Relaxed surfaces of PtZnV2O8 (C2/m)

Miller indices refer to the conventional cell with roughly a = 8.4 Å, b = 5.7 Å, c = 6.2 Å, beta = 90.0°. A slab's termination, or an adsorbate's site, needn't be the most stable one. Unless it was free, the lattice is the bulk crystal's, which may come from another functional.

A (101) slab with H2O added as an adsorbate (2 H, 49 O, 6 Pt, 12 V and 6 Zn atoms), relaxed in r2SCAN+U with the first 16 atoms held:
75
Lattice="-11.1811 0 0 -5.5905 -10.3277 0 0 0 22.0617" pbc="T T F"
O -11.186 -1.808 5.944
O -5.588 -1.808 5.942
O -11.187 -6.835 6.189
O -5.596 -6.836 6.189
O -12.609 -4.36 6.193
O -9.76 -4.365 6.193
O -7.018 -4.359 6.192
O -4.168 -4.365 6.192
V -11.185 -5.215 6.707
V -5.594 -5.215 6.706
Pt -8.389 -3.383 7.222
Pt -2.8 -3.382 7.223
Zn -11.189 -8.351 7.266
Zn -5.599 -8.352 7.265
V -11.186 -1.494 7.497
V -5.593 -1.494 7.495
O -11.2 -10.134 7.7
O -5.585 -10.134 7.702
O -9.696 -2.246 8.241
O -7.087 -2.241 8.241
O -4.112 -2.246 8.238
O -1.491 -2.242 8.239
O -11.187 -5.206 8.411
O -5.59 -5.222 8.416
O -8.387 -4.769 8.503
O -2.798 -4.761 8.516
O -13.982 -9.977 8.737
O -12.536 -7.637 8.734
O -9.855 -7.632 8.725
O -6.922 -7.64 8.73
O -4.244 -7.638 8.722
O -8.401 -10.021 8.821
V -13.982 -8.472 9.326
V -8.395 -8.471 9.349
Zn -8.398 -1.455 9.719
Pt -11.187 -6.606 9.784
Pt -5.586 -6.614 9.784
Zn -2.773 -1.41 9.808
V -8.388 -4.754 10.219
V -2.79 -4.728 10.232
O -9.841 -5.566 10.832
O -6.934 -5.583 10.841
O -8.377 -3.234 10.77
O -2.785 -3.202 10.768
O -12.529 -5.554 10.852
O -4.237 -5.57 10.858
O -8.394 -8.463 11.004
O -14.015 -8.469 11.053
O -11.184 -8.009 11.159
O -5.596 -8.002 11.196
O -7.054 -0.631 11.208
O -9.637 -0.681 11.263
O -4.091 -0.675 11.415
O -1.438 -0.655 11.366
O -5.608 -3.071 11.874
O -11.138 -3.074 11.964
V -11.124 -1.382 12.077
V -5.612 -1.388 12.082
Zn -5.599 -4.857 12.237
Pt -13.889 -9.895 12.296
Zn -11.168 -4.875 12.297
Pt -8.367 -9.91 12.426
V -11.148 -8.001 12.859
V -5.634 -7.966 12.874
O -9.757 -8.85 13.377
O -12.623 -8.832 13.38
O -6.99 -8.815 13.394
O -11.145 -6.387 13.39
O -5.65 -6.372 13.385
O -15.196 -8.795 13.469
O -5.869 -1.062 13.612
O -11.005 -0.952 13.609
O -2.788 -0.959 13.796
H -14.561 -8.248 13.963
H -1.948 -0.859 14.268

A (101) slab with H2O added as an adsorbate (2 H, 49 O, 6 Pt, 12 V and 6 Zn atoms), relaxed in r2SCAN+U with the first 16 atoms held:
75
Lattice="-11.1811 0 0 -5.5905 -10.3277 0 0 0 22.0617" pbc="T T F"
O -11.186 -1.808 5.944
O -5.588 -1.808 5.942
O -11.187 -6.835 6.189
O -5.596 -6.836 6.189
O -12.609 -4.36 6.193
O -9.76 -4.365 6.193
O -7.018 -4.359 6.192
O -4.168 -4.365 6.192
V -11.185 -5.215 6.707
V -5.594 -5.215 6.706
Pt -8.389 -3.383 7.222
Pt -2.8 -3.382 7.223
Zn -11.189 -8.351 7.266
Zn -5.599 -8.352 7.265
V -11.186 -1.494 7.497
V -5.593 -1.494 7.495
O -11.177 -10.135 7.7
O -5.607 -10.134 7.701
O -9.698 -2.244 8.239
O -7.082 -2.242 8.238
O -4.108 -2.246 8.245
O -1.497 -2.239 8.246
O -11.183 -5.217 8.411
O -5.595 -5.217 8.409
O -8.391 -4.769 8.504
O -2.804 -4.768 8.504
O -9.835 -7.659 8.735
O -6.951 -7.653 8.734
O -12.528 -7.646 8.721
O -4.259 -7.65 8.728
O -13.984 -10.016 8.778
O -8.387 -10.011 8.815
V -13.982 -8.487 9.335
V -8.391 -8.485 9.357
Pt -11.186 -6.623 9.777
Pt -5.6 -6.62 9.779
Zn -2.818 -1.464 9.786
Zn -8.376 -1.438 9.772
V -2.803 -4.757 10.219
V -8.391 -4.745 10.22
O -12.533 -5.583 10.827
O -9.836 -5.581 10.834
O -6.947 -5.576 10.833
O -4.251 -5.584 10.831
O -8.391 -3.224 10.773
O -2.798 -3.236 10.78
O -13.969 -8.507 11.016
O -8.387 -8.464 11.076
O -11.191 -8.022 11.155
O -5.61 -8.02 11.156
O -9.717 -0.68 11.326
O -7.085 -0.682 11.347
O -4.11 -0.667 11.333
O -1.489 -0.688 11.388
O -11.189 -3.096 11.866
O -5.583 -3.097 11.885
V -11.172 -1.42 12.094
V -5.596 -1.412 12.09
Zn -11.183 -4.897 12.265
Zn -5.6 -4.889 12.281
Pt -13.99 -9.882 12.376
Pt -8.398 -9.851 12.359
V -11.202 -8.017 12.853
V -5.604 -8.013 12.856
O -12.621 -8.864 13.393
O -9.771 -8.862 13.373
O -7.014 -8.893 13.392
O -15.353 -8.834 13.377
O -11.202 -6.396 13.374
O -5.62 -6.394 13.378
O -5.579 -1.093 13.649
O -11.054 -1.137 13.678
O -8.464 -0.923 13.888
H -9.429 -0.96 14.15
H -7.907 -0.59 14.61

A (101) slab with NH3 added as an adsorbate (3 H, 1 N, 48 O, 6 Pt, 12 V and 6 Zn atoms), relaxed in r2SCAN+U with the first 16 atoms held:
76
Lattice="-11.1811 0 0 -5.5905 -10.3277 0 0 0 22.0617" pbc="T T F"
O -11.186 -1.808 5.944
O -5.588 -1.808 5.942
O -11.187 -6.835 6.189
O -5.596 -6.836 6.189
O -12.609 -4.36 6.193
O -9.76 -4.365 6.193
O -7.018 -4.359 6.192
O -4.168 -4.365 6.192
V -11.185 -5.215 6.707
V -5.594 -5.215 6.706
Pt -8.389 -3.383 7.222
Pt -2.8 -3.382 7.223
Zn -11.189 -8.351 7.266
Zn -5.599 -8.352 7.265
V -11.186 -1.494 7.497
V -5.593 -1.494 7.495
O -11.196 -10.135 7.7
O -5.589 -10.135 7.702
O -9.696 -2.244 8.244
O -7.085 -2.24 8.242
O -4.111 -2.247 8.244
O -1.492 -2.243 8.243
O -11.185 -5.218 8.411
O -5.593 -5.218 8.409
O -8.39 -4.77 8.502
O -2.8 -4.763 8.509
O -12.539 -7.652 8.73
O -9.849 -7.652 8.728
O -6.934 -7.651 8.729
O -4.244 -7.653 8.728
O -13.986 -10.004 8.794
O -8.393 -10.033 8.813
V -13.983 -8.482 9.345
V -8.392 -8.491 9.348
Pt -11.188 -6.622 9.778
Pt -5.593 -6.622 9.778
Zn -8.388 -1.46 9.77
Zn -2.802 -1.437 9.795
V -8.388 -4.758 10.217
V -2.798 -4.739 10.224
O -12.538 -5.575 10.833
O -9.838 -5.585 10.829
O -6.941 -5.585 10.83
O -4.24 -5.577 10.831
O -8.386 -3.237 10.776
O -2.797 -3.218 10.792
O -8.392 -8.501 11.015
O -13.982 -8.462 11.064
O -11.191 -8.018 11.161
O -5.591 -8.017 11.161
O -9.695 -0.671 11.334
O -7.085 -0.663 11.325
O -4.106 -0.695 11.405
O -1.482 -0.689 11.405
O -11.175 -3.098 11.872
O -5.596 -3.101 11.872
V -11.164 -1.418 12.098
V -5.618 -1.417 12.091
Pt -13.981 -9.848 12.347
Zn -11.179 -4.896 12.264
Zn -5.597 -4.896 12.265
Pt -8.39 -9.878 12.434
V -11.189 -8.007 12.86
V -5.59 -8.006 12.86
O -15.355 -8.881 13.382
O -12.609 -8.874 13.379
O -9.764 -8.825 13.413
O -7.018 -8.817 13.41
O -11.21 -6.386 13.383
O -5.567 -6.385 13.383
O -11.158 -1.139 13.677
O -5.633 -1.136 13.662
H -3.164 -1.724 13.776
N -2.777 -0.814 14.011
H -1.802 -0.907 14.318
H -3.37 -0.395 14.725

A (101) slab with NH3 added as an adsorbate (3 H, 1 N, 48 O, 6 Pt, 12 V and 6 Zn atoms), relaxed in r2SCAN+U with the first 16 atoms held:
76
Lattice="-11.1811 0 0 -5.5905 -10.3277 0 0 0 22.0617" pbc="T T F"
O -11.186 -1.808 5.944
O -5.588 -1.808 5.942
O -11.187 -6.835 6.189
O -5.596 -6.836 6.189
O -12.609 -4.36 6.193
O -9.76 -4.365 6.193
O -7.018 -4.359 6.192
O -4.168 -4.365 6.192
V -11.185 -5.215 6.707
V -5.594 -5.215 6.706
Pt -8.389 -3.383 7.222
Pt -2.8 -3.382 7.223
Zn -11.189 -8.351 7.266
Zn -5.599 -8.352 7.265
V -11.186 -1.494 7.497
V -5.593 -1.494 7.495
O -11.196 -10.135 7.7
O -5.588 -10.135 7.702
O -9.696 -2.244 8.243
O -7.086 -2.24 8.242
O -4.111 -2.247 8.244
O -1.492 -2.244 8.244
O -11.185 -5.217 8.411
O -5.593 -5.218 8.409
O -8.391 -4.77 8.501
O -2.8 -4.76 8.512
O -12.539 -7.651 8.729
O -9.849 -7.65 8.727
O -4.244 -7.653 8.727
O -6.934 -7.649 8.727
O -13.984 -10.003 8.79
O -8.394 -10.029 8.809
V -13.982 -8.482 9.343
V -8.392 -8.488 9.347
Pt -11.188 -6.622 9.778
Pt -5.592 -6.622 9.777
Zn -8.39 -1.459 9.769
Zn -2.801 -1.437 9.79
V -8.389 -4.758 10.215
V -2.798 -4.739 10.227
O -12.537 -5.576 10.834
O -9.837 -5.586 10.828
O -6.94 -5.585 10.828
O -4.24 -5.578 10.833
O -8.387 -3.238 10.775
O -2.797 -3.22 10.8
O -8.391 -8.498 11.015
O -13.98 -8.463 11.062
O -11.191 -8.02 11.159
O -5.593 -8.018 11.158
O -9.691 -0.67 11.324
O -7.085 -0.667 11.327
O -4.11 -0.696 11.39
O -1.485 -0.695 11.394
O -11.177 -3.102 11.883
O -5.6 -3.101 11.874
V -11.16 -1.418 12.091
V -5.616 -1.418 12.09
Pt -13.979 -9.849 12.345
Zn -11.175 -4.9 12.266
Zn -5.599 -4.899 12.265
Pt -8.389 -9.884 12.423
V -11.187 -8.012 12.858
V -5.592 -8.01 12.857
O -15.352 -8.874 13.376
O -12.608 -8.877 13.38
O -9.765 -8.836 13.404
O -7.014 -8.835 13.406
O -11.203 -6.392 13.383
O -5.578 -6.389 13.382
H -2.787 -1.816 13.644
O -11.148 -1.124 13.662
O -5.626 -1.129 13.661
N -2.796 -0.854 13.971
H -3.65 -0.696 14.507
H -1.946 -0.682 14.51

A (101) slab (48 O, 6 Pt, 12 V and 6 Zn atoms), relaxed in r2SCAN+U with the first 16 atoms held:
72
Lattice="-11.1811 0 0 -5.5905 -10.3277 0 0 0 22.0617" pbc="T T F"
O -11.186 -1.808 5.944
O -5.588 -1.808 5.942
O -11.187 -6.835 6.189
O -5.596 -6.836 6.189
O -12.609 -4.36 6.193
O -9.76 -4.365 6.193
O -7.018 -4.359 6.192
O -4.168 -4.365 6.192
V -11.185 -5.215 6.707
V -5.594 -5.215 6.706
Pt -8.389 -3.383 7.222
Pt -2.8 -3.382 7.223
Zn -11.189 -8.351 7.266
Zn -5.599 -8.352 7.265
V -11.186 -1.494 7.497
V -5.593 -1.494 7.495
O -11.187 -10.134 7.7
O -5.598 -10.134 7.702
O -9.697 -2.242 8.241
O -7.085 -2.239 8.239
O -4.107 -2.243 8.243
O -1.495 -2.239 8.243
O -11.185 -5.216 8.41
O -5.594 -5.217 8.408
O -8.391 -4.77 8.503
O -2.8 -4.768 8.504
O -12.536 -7.653 8.728
O -9.838 -7.653 8.726
O -6.946 -7.652 8.727
O -4.247 -7.654 8.726
O -13.984 -10.004 8.779
O -8.394 -10.004 8.779
V -13.983 -8.485 9.339
V -8.392 -8.485 9.338
Pt -11.186 -6.622 9.78
Pt -5.595 -6.622 9.779
Zn -8.39 -1.458 9.778
Zn -2.8 -1.457 9.781
V -8.389 -4.758 10.22
V -2.798 -4.757 10.221
O -12.533 -5.589 10.833
O -9.835 -5.591 10.831
O -6.943 -5.59 10.832
O -4.245 -5.59 10.831
O -8.386 -3.238 10.778
O -2.796 -3.238 10.781
O -13.981 -8.474 11.056
O -8.389 -8.476 11.054
O -11.187 -8.027 11.151
O -5.596 -8.026 11.15
O -9.694 -0.675 11.316
O -7.084 -0.673 11.317
O -4.104 -0.675 11.318
O -1.492 -0.672 11.318
O -11.182 -3.107 11.859
O -5.593 -3.107 11.86
V -11.184 -1.42 12.063
V -5.595 -1.42 12.063
Pt -13.98 -9.861 12.336
Pt -8.39 -9.86 12.338
Zn -11.182 -4.891 12.292
Zn -5.592 -4.891 12.291
V -11.186 -8.028 12.853
V -5.594 -8.028 12.853
O -15.351 -8.881 13.366
O -12.611 -8.879 13.368
O -9.761 -8.881 13.368
O -7.02 -8.879 13.369
O -11.186 -6.407 13.369
O -5.593 -6.407 13.369
O -11.184 -1.106 13.616
O -5.597 -1.105 13.616
